Relaxed crystal structures

YbRhIn2 (Cmcm), relaxed in r2SCAN:
{"group": "Cmcm", "cell": {"a": 4.18, "b": 10.169, "c": 8.171}, "sites": [["Yb", "4c", 0, 0.0662, 0.25], ["Rh", "4c", 0, 0.7805, 0.25], ["In", "8f", 0, 0.3542, 0.0498]]}

RhAuAl2 (Fm-3m), relaxed in r2SCAN:
{"group": "Fm-3m", "cell": {"a": 6.15}, "sites": [["Au", "4a", 0, 0, 0], ["Rh", "4b", 0.5, 0.5, 0.5], ["Al", "8c", 0.25, 0.25, 0.25]]}

MgRhIn2 (Fm-3m), relaxed in BEEF-vdW:
{"group": "Fm-3m", "cell": {"a": 6.761}, "sites": [["Mg", "4a", 0, 0, 0], ["Rh", "4b", 0.5, 0.5, 0.5], ["In", "8c", 0.25, 0.25, 0.25]]}

RhSnTe2 (R-3m), relaxed in BEEF-vdW:
{"group": "R-3m", "cell": {"a": 4.119, "c": 21.471}, "sites": [["Sn", "3a", 0, 0, 0], ["Rh", "3b", 0, 0, 0.5], ["Te", "6c", 0, 0, 0.2311]]}

RhSnTe2 (R-3m), relaxed in r2SCAN:
{"group": "R-3m", "cell": {"a": 4.078, "c": 20.768}, "sites": [["Sn", "3a", 0, 0, 0], ["Rh", "3b", 0, 0, 0.5], ["Te", "6c", 0, 0, 0.233]]}

CuRhTe2 (P-3m1), relaxed in r2SCAN:
{"group": "P-3m1", "cell": {"a": 4.172, "c": 5.414}, "sites": [["Rh", "1a", 0, 0, 0], ["Cu", "1b", 0, 0, 0.5], ["Te", "2d", "1/3", "2/3", 0.2347]]}

PdRhTe2 (P-3m1), relaxed in BEEF-vdW:
{"group": "P-3m1", "cell": {"a": 4.171, "c": 5.786}, "sites": [["Rh", "1a", 0, 0, 0], ["Pd", "1b", 0, 0, 0.5], ["Te", "2d", "1/3", "2/3", 0.2281]]}

PdRhTe2 (P-3m1), relaxed in r2SCAN:
{"group": "P-3m1", "cell": {"a": 4.107, "c": 5.739}, "sites": [["Rh", "1a", 0, 0, 0], ["Pd", "1b", 0, 0, 0.5], ["Te", "2d", "1/3", "2/3", 0.2296]]}

PdRhTe2 (Pmma), relaxed in r2SCAN:
{"group": "Pmma", "cell": {"a": 5.703, "b": 4.082, "c": 7.201}, "sites": [["Rh", "2a", 0, 0, 0], ["Pd", "2d", 0, 0.5, 0.5], ["Te", "2e", 0.25, 0, 0.3203], ["Te", "2f", 0.25, 0.5, 0.8455]]}

RhPdSb2 (P21/m), relaxed in BEEF-vdW:
{"group": "P2_1/m", "cell": {"a": 6.075, "b": 4.047, "c": 6.666, "beta": 89.59}, "sites": [["Rh", "2e", 0.0071, 0.25, 0.2022], ["Pd", "2e", 0.5097, 0.25, 0.2975], ["Sb", "2e", 0.1927, 0.25, 0.5888], ["Sb", "2e", 0.7128, 0.25, 0.9101]]}

RhPtSb2 (P-3m1), relaxed in BEEF-vdW:
{"group": "P-3m1", "cell": {"a": 4.133, "c": 5.639}, "sites": [["Rh", "1a", 0, 0, 0], ["Pt", "1b", 0, 0, 0.5], ["Sb", "2d", "1/3", "2/3", 0.2398]]}

RhPtGe2 (Pmn21), relaxed in r2SCAN:
{"group": "Pmn2_1", "cell": {"a": 3.629, "b": 5.554, "c": 6.24}, "sites": [["Rh", "2a", 0, 0.7496, 0.195], ["Pt", "2a", 0, 0.2521, 0.2953], ["Ge", "2a", 0, 0.9403, 0.5749], ["Ge", "2a", 0, 0.436, 0.9117]]}
